Relaxed structures: Pnma Sb2Se3(100) on Ia-3 La2O3(110)

4 cells of Sb2Se3(100) on 2 of La2O3(110), with [001] along [001]; the film is strained by +0.4% and −2.6% in the plane and +1.5% along its normal. The learned potential PET-MAD placed the film on the substrate, for up to three pairs of terminations. DFT then relaxed up to 6 Å on each side of the interface, with the rest of the substrate held and the rest of the film rigid, and the same atoms of each slab alone.

The interface (80 La, 120 O, 64 Sb and 96 Se atoms), relaxed in r2SCAN+rVV10:
360
Lattice="6.5441 9.2548 0 -13.0883 9.2548 0 0 0 57.6" pbc="T T F"
O 0.89 4.561 7.014
O -2.382 13.815 7.014
La -8.377 9.527 7.071
La 1.439 9.527 7.071
O -8.988 11.761 7.083
O 0.828 11.761 7.083
O -2.701 6.402 7.215
O -5.974 15.656 7.215
La 1.665 2.4 7.302
La -4.869 6.988 7.276
O -7.165 7.501 7.294
O 2.652 7.501 7.294
La -1.607 11.655 7.302
La -8.14 16.243 7.276
La -1.365 4.477 7.461
La -4.638 13.732 7.461
O -0.659 2.122 7.552
O -10.521 9.3 7.626
O -0.705 9.3 7.626
O -3.931 11.377 7.552
La -8 5.77 8.791
La 1.816 5.771 8.791
O -5.491 5.663 8.998
O -4.188 8.332 8.958
O 5.628 8.331 8.958
O -7.461 10.192 9.044
O 2.355 10.192 9.044
O -8.764 14.918 8.998
La -1.796 7.83 9.081
La -5.069 17.084 9.081
La -8.335 12.527 9.178
La 1.481 12.527 9.178
O 2.262 3.368 9.322
O -2.686 3.611 9.273
O -0.551 5.779 9.275
O -1.01 12.623 9.322
O -5.958 12.866 9.273
O -3.823 15.034 9.275
La -1.785 1.32 9.389
La -5.057 10.575 9.389
O -7.58 6.903 10.938
O 2.236 6.903 10.938
O -10.604 9.168 10.873
O -0.788 9.168 10.873
La -5.093 7.082 10.97
La 4.723 7.082 10.97
O -0.532 2.456 11.095
O -3.804 11.711 11.095
La -1.616 4.638 11.175
O -2.722 6.813 11.226
La -8.191 9.261 11.175
La 1.626 9.261 11.175
La -4.888 13.893 11.175
O -5.994 16.067 11.226
La -11.262 11.44 11.386
La -1.446 11.44 11.386
O -8.776 11.613 11.385
O 1.04 11.613 11.385
O -5.745 9.308 11.468
O 4.071 9.308 11.468
La -11.266 7.966 12.927
La -1.45 7.966 12.927
O -2.721 3.458 12.998
O -5.503 5.945 13.012
O -5.993 12.713 12.998
O -8.775 15.2 13.012
O -0.551 5.642 13.087
O -3.823 14.896 13.087
La -1.45 1.42 13.155
O 2.231 3.675 13.223
La -7.994 6.048 13.155
La 1.822 6.048 13.155
La -4.722 10.675 13.155
O -1.041 12.929 13.223
O -8.921 8.362 13.298
O 0.895 8.362 13.298
O -12.193 10.156 13.313
O -2.377 10.156 13.313
La -5.095 3.602 13.384
La -8.367 12.857 13.384
La -1.823 4.759 14.931
O -2.488 7.166 14.948
O -5.649 9.246 14.859
O 4.167 9.246 14.859
La -5.095 14.014 14.931
O -5.76 16.421 14.948
O -9.032 11.274 15.069
O 0.784 11.274 15.069
La 1.636 2.314 15.159
O -0.784 2.609 15.248
La -4.908 6.941 15.159
La 4.908 6.941 15.159
La -1.636 11.569 15.159
O -4.056 11.863 15.248
O -7.328 6.716 15.37
O 2.488 6.716 15.37
La -7.994 9.123 15.387
La 1.822 9.123 15.387
O -4.167 4.636 15.459
O -7.439 13.891 15.459
La -1.45 1.025 16.934
La -4.722 10.28 16.934
O 2.377 3.726 17.005
O -0.895 5.52 17.02
O -0.895 12.981 17.005
O -4.167 14.775 17.02
O -12.047 10.208 17.095
O -2.231 10.208 17.095
La -1.822 7.834 17.163
O -9.265 8.241 17.23
O 0.551 8.241 17.23
La -8.367 12.462 17.163
La 1.45 12.462 17.163
La -5.095 17.089 17.163
O -4.313 7.937 17.305
O 5.503 7.937 17.305
O -7.095 10.424 17.32
O 2.721 10.424 17.32
La -8.367 5.916 17.391
La 1.45 5.916 17.391
La 1.45 2.446 18.938
O -4.056 4.558 18.866
La -1.822 11.7 18.938
O -7.328 13.812 18.866
O -1.041 2.271 18.956
O -4.313 11.525 18.956
O -7.095 7.071 19.077
O 2.721 7.071 19.077
La -1.636 4.627 19.166
La -8.18 9.255 19.166
La 1.636 9.255 19.166
La -4.908 13.882 19.166
O -9.265 11.438 19.256
O 0.551 11.438 19.256
La -4.722 6.809 19.395
O -2.231 6.984 19.377
La -7.994 16.064 19.395
O -5.503 16.239 19.377
O 0.784 4.697 19.466
O -2.488 13.952 19.466
La 1.818 12.592 20.946
O -9.284 8.039 20.981
O 0.541 8.104 21.021
O -12.067 10.487 20.968
La -7.985 12.62 20.971
O -7.06 10.287 21.075
O 2.703 10.256 21.117
O -2.194 10.659 21.103
La -1.474 1.402 21.167
La -7.996 6.024 21.162
La 1.851 6.062 21.166
O -4.288 8.352 21.159
La -4.707 10.695 21.177
O -2.388 3.735 21.303
O -5.679 5.521 21.271
O 5.518 8.28 21.255
O -8.899 14.804 21.306
La -1.817 8.266 21.37
O -5.594 13.066 21.357
La -5.123 17.456 21.38
O 0.965 4.591 22.822
La -8.375 9.38 22.89
O -9.045 11.721 22.903
O -2.497 6.693 23.032
La 1.468 9.347 23
O 0.757 11.804 23.012
La 1.641 2.32 23.105
La -4.889 6.974 23.136
O -2.315 13.934 23.125
O -7.331 7.231 23.217
La 4.854 6.946 23.283
O 2.486 7.233 23.257
La -1.653 11.545 23.271
O -5.688 15.967 23.288
O -0.794 2.088 23.381
La -1.407 4.573 23.384
O -4.032 11.374 23.398
O -10.73 9.233 23.497
O -0.931 9.268 23.537
La -4.789 13.704 23.476
O -8.911 14.497 24.606
O -4.078 8.536 24.673
O -5.577 5.423 24.756
O 2.67 10.288 24.815
O -6.162 12.609 24.823
La 1.837 5.498 24.897
La -7.832 5.772 24.906
O -0.428 6.114 24.916
O -7.444 10.039 24.883
O 5.762 8.557 24.997
O -2.67 3.599 25.089
La -1.863 7.824 25.073
La 1.624 12.5 25.067
La -5.158 17.256 25.083
O 2.16 3.179 25.155
La -5.28 10.433 25.23
La -8.477 12.334 25.159
La -1.772 1.438 25.333
O -0.934 12.654 25.528
O -3.618 15.472 25.841
Se -6.727 14.754 26.985
Se 2.966 7.691 27.124
Se -0.231 9.92 27.108
Se -3.639 12.256 27.179
Sb -1.032 12.403 27.532
Sb -4.13 14.943 27.719
Sb -7.515 17.067 27.971
Se -0.365 6.474 28.104
Se -3.605 8.748 28.098
Sb 2.298 10.205 28.072
Se -6.894 11.043 28.128
Se -10.093 13.407 28.081
Se -7.873 6.166 29.036
Se -11.195 8.402 28.998
Se -1.375 1.541 29.104
Se -4.647 3.774 29.08
Sb 2.078 6.392 29.376
Sb -1.343 8.473 29.506
Sb -4.499 10.948 29.452
Sb -7.849 13.158 29.457
Sb 1.499 2.136 30.097
Sb -1.787 4.364 30.076
Sb -5.137 6.638 30.117
Sb -8.347 8.862 30.093
Se 4.966 7.026 30.364
Se 1.738 9.331 30.4
Se -1.596 11.645 30.437
Se -4.821 13.904 30.539
Se 0.69 4.409 31.247
Se -9.128 11.407 31.23
Sb -2.241 14.098 31.23
Se -2.586 6.703 31.276
Se -5.896 8.97 31.279
Sb 1.151 12.186 31.448
Sb -5.211 16.611 31.379
Sb 4.595 9.857 31.491
Se -2.638 3.187 32.289
Se -5.885 5.442 32.297
Se -9.252 7.81 32.283
Se -12.415 10.113 32.255
Se 2.274 6.706 33.261
Se -0.998 9.019 33.261
Se -4.27 11.333 33.261
Se -7.542 13.647 33.261
Sb 2.871 4.099 34.046
Sb -0.401 6.413 34.046
Sb -3.673 8.727 34.046
Sb -6.945 11.04 34.046
Se 5.566 7.899 34.263
Se 2.294 10.213 34.263
Se -0.978 12.527 34.263
Se -4.25 14.841 34.263
Se 0.148 3.698 35.196
Se -3.124 6.012 35.196
Se -6.396 8.326 35.196
Se -9.668 10.639 35.196
Sb 3.156 7.958 35.464
Sb -0.116 10.272 35.464
Sb -3.388 12.586 35.464
Sb -6.66 14.9 35.464
Sb 0.47 0.691 36.161
Sb -2.802 3.005 36.161
Sb -6.074 5.319 36.161
Sb -9.346 7.632 36.161
Se 3.483 4.961 36.431
Se 0.211 7.275 36.431
Se -3.061 9.589 36.431
Se -6.333 11.902 36.431
Se 4.605 10.013 37.367
Se 1.333 12.326 37.367
Se -1.939 14.64 37.367
Se -5.211 16.954 37.367
Sb 0.759 4.556 37.585
Sb -2.513 6.869 37.585
Sb -5.785 9.183 37.585
Sb -9.057 11.497 37.585
Se 1.354 1.95 38.364
Se -1.918 4.264 38.364
Se -5.19 6.578 38.364
Se -8.462 8.892 38.364
Se 2.986 7.732 39.349
Se -0.286 10.046 39.349
Se -3.558 12.36 39.349
Se -6.83 14.674 39.349
Sb 5.662 8.024 40.135
Sb 2.39 10.338 40.135
Sb -0.882 12.652 40.135
Sb -4.154 14.966 40.135
Se 2.971 4.228 40.353
Se -0.301 6.542 40.353
Se -3.573 8.855 40.353
Se -6.846 11.169 40.353
Se -1.426 1.489 41.278
Se -4.698 3.803 41.278
Se -7.97 6.117 41.278
Se -11.242 8.431 41.278
Sb 2.107 6.482 41.554
Sb -1.165 8.796 41.554
Sb -4.437 11.11 41.554
Sb -7.709 13.424 41.554
Sb 1.523 2.182 42.244
Sb -1.749 4.496 42.244
Sb -5.021 6.81 42.244
Sb -8.293 9.123 42.244
Se 5.056 7.163 42.522
Se 1.784 9.477 42.522
Se -1.488 11.791 42.522
Se -4.76 14.104 42.522
Se 0.658 4.427 43.451
Se -2.614 6.741 43.451
Se -5.886 9.054 43.451
Se -9.158 11.368 43.451
Sb 4.513 9.886 43.666
Sb 1.241 12.2 43.666
Sb -2.031 14.513 43.666
Sb -5.303 16.827 43.666
Se 0.639 0.923 44.447
Se -2.633 3.237 44.447
Se -5.905 5.55 44.447
Se -9.177 7.864 44.447
Se 2.274 6.706 45.433
Se -0.998 9.019 45.433
Se -4.27 11.333 45.433
Se -7.542 13.647 45.433
Sb 2.863 4.079 46.258
Sb -0.409 6.392 46.258
Sb -3.681 8.706 46.258
Sb -6.953 11.02 46.258
Se 5.598 7.943 46.504
Se 2.326 10.256 46.504
Se -0.946 12.57 46.504
Se -4.218 14.884 46.504
Se 0.134 3.677 47.389
Se -3.138 5.991 47.389
Se -6.41 8.305 47.389
Se -9.682 10.618 47.389
Sb 3.129 7.921 47.635
Sb -0.143 10.235 47.635
Sb -3.415 12.549 47.635
Sb -6.687 14.863 47.635
Sb 0.363 0.529 48.557
Sb -2.909 2.843 48.557
Se 3.529 5.007 48.584
Sb -6.182 5.156 48.557
Se 0.257 7.32 48.584
Sb -9.454 7.47 48.557
Se -3.015 9.634 48.584
Se -6.287 11.948 48.584
Sb 0.712 4.499 49.761
Sb -2.56 6.813 49.761
Sb -5.832 9.126 49.761
Se 4.552 9.924 49.806
Sb -9.104 11.44 49.761
Se 1.28 12.238 49.806
Se -1.992 14.552 49.806
Se -5.264 16.865 49.806
Se 1.393 1.986 50.669
Se -1.879 4.3 50.669
Se -5.151 6.613 50.669
Se -8.423 8.927 50.669

The strained slab of Pnma Sb2Se3(100) alone (64 Sb and 96 Se atoms), relaxed in r2SCAN+rVV10:
160
Lattice="6.5441 9.2548 0 -13.0883 9.2548 0 0 0 38.4" pbc="T T F"
Se 3.029 7.751 7.427
Se -0.243 10.065 7.428
Se -3.514 12.38 7.427
Se -6.787 14.694 7.427
Se 2.929 4.141 8.288
Se -0.344 6.453 8.288
Sb 5.621 7.947 8.317
Se -3.614 8.767 8.287
Sb 2.347 10.26 8.317
Se -6.885 11.083 8.288
Sb -0.923 12.575 8.318
Sb -4.195 14.891 8.317
Se -1.384 1.508 9.487
Se -4.656 3.821 9.487
Se -7.93 6.134 9.485
Sb 2 6.298 9.544
Se -11.202 8.447 9.486
Sb -1.272 8.61 9.546
Sb -4.541 10.926 9.544
Sb -7.815 13.24 9.544
Sb -1.775 4.427 10.438
Sb -5.048 6.743 10.437
Sb -8.318 9.057 10.437
Sb -11.591 11.369 10.438
Se 5.048 7.138 10.691
Se 1.778 9.451 10.692
Se -1.494 11.764 10.691
Se -4.767 14.078 10.69
Se 0.694 4.445 11.561
Se -2.58 6.759 11.561
Se -5.851 9.074 11.561
Se -9.122 11.387 11.561
Sb 4.513 9.842 11.821
Sb 1.242 12.157 11.822
Sb -2.031 14.47 11.82
Sb -5.302 16.785 11.821
Se -2.621 3.228 12.642
Se -5.894 5.542 12.641
Se -9.166 7.856 12.639
Se -12.437 10.169 12.641
Se 2.287 6.706 13.59
Se -0.985 9.02 13.59
Se -4.258 11.334 13.59
Se -7.53 13.647 13.59
Sb 2.884 4.1 14.374
Sb -0.389 6.413 14.374
Sb -3.661 8.727 14.374
Sb -6.933 11.041 14.374
Se 5.578 7.9 14.592
Se 2.306 10.214 14.592
Se -0.966 12.527 14.592
Se -4.238 14.841 14.592
Se 0.161 3.699 15.525
Se -3.111 6.013 15.525
Se -6.383 8.326 15.525
Se -9.655 10.64 15.525
Sb 3.168 7.959 15.793
Sb -0.104 10.273 15.793
Sb -3.376 12.586 15.793
Sb -6.648 14.9 15.793
Sb 0.483 0.692 16.49
Sb -2.789 3.005 16.49
Sb -6.061 5.319 16.49
Sb -9.334 7.633 16.49
Se 3.495 4.962 16.76
Se 0.223 7.276 16.76
Se -3.049 9.589 16.76
Se -6.321 11.903 16.76
Se 4.617 10.013 17.695
Se 1.345 12.327 17.695
Se -1.927 14.64 17.695
Se -5.199 16.954 17.695
Sb 0.771 4.556 17.914
Sb -2.501 6.87 17.914
Sb -5.773 9.184 17.914
Sb -9.045 11.497 17.914
Se 1.367 1.951 18.693
Se -1.905 4.265 18.693
Se -5.177 6.578 18.693
Se -8.449 8.892 18.693
Se 2.998 7.733 19.678
Se -0.274 10.047 19.678
Se -3.546 12.36 19.678
Se -6.818 14.674 19.678
Sb 5.674 8.025 20.464
Sb 2.402 10.338 20.464
Sb -0.87 12.652 20.464
Sb -4.142 14.966 20.464
Se 2.983 4.228 20.682
Se -0.289 6.542 20.682
Se -3.561 8.856 20.682
Se -6.833 11.169 20.682
Se -1.414 1.49 21.607
Se -4.686 3.804 21.607
Se -7.958 6.117 21.607
Se -11.23 8.431 21.607
Sb 2.119 6.483 21.883
Sb -1.153 8.797 21.883
Sb -4.425 11.11 21.883
Sb -7.697 13.424 21.883
Sb 1.536 2.183 22.573
Sb -1.736 4.496 22.573
Sb -5.008 6.81 22.573
Sb -8.281 9.124 22.573
Se 1.797 9.477 22.851
Se -1.476 11.791 22.851
Se -4.748 14.105 22.851
Se -8.02 16.418 22.851
Se 0.67 4.427 23.779
Se -2.602 6.741 23.779
Se -5.874 9.055 23.779
Se -9.146 11.368 23.779
Sb 4.525 9.886 23.995
Sb 1.253 12.2 23.995
Sb -2.019 14.514 23.995
Sb -5.291 16.828 23.995
Se 0.651 0.923 24.776
Se -2.621 3.237 24.776
Se -5.893 5.551 24.776
Se -9.165 7.864 24.776
Se 2.287 6.706 25.762
Se -0.985 9.02 25.762
Se -4.258 11.334 25.762
Se -7.53 13.647 25.762
Sb 2.876 4.079 26.587
Sb -0.396 6.393 26.587
Sb -3.668 8.707 26.587
Sb -6.941 11.02 26.587
Se 5.61 7.943 26.832
Se 2.338 10.257 26.832
Se -0.934 12.57 26.832
Se -4.206 14.884 26.832
Se 0.147 3.678 27.718
Se -3.125 5.991 27.718
Se -6.398 8.305 27.718
Se -9.67 10.619 27.718
Sb 3.141 7.922 27.964
Sb -0.131 10.235 27.964
Sb -3.403 12.549 27.964
Sb -6.675 14.863 27.964
Sb 0.375 0.529 28.886
Sb -2.897 2.843 28.886
Se 3.542 5.007 28.913
Sb -6.169 5.157 28.886
Se 0.27 7.321 28.913
Sb -9.441 7.471 28.886
Se -3.002 9.634 28.913
Se -6.275 11.948 28.913
Sb 0.724 4.499 30.09
Sb -2.548 6.813 30.09
Sb -5.82 9.127 30.09
Se 4.564 9.925 30.134
Sb -9.092 11.441 30.09
Se 1.292 12.239 30.134
Se -1.98 14.552 30.134
Se -5.252 16.866 30.134
Se 1.405 1.986 30.998
Se -1.867 4.3 30.998
Se -5.139 6.614 30.998
Se -8.411 8.927 30.998
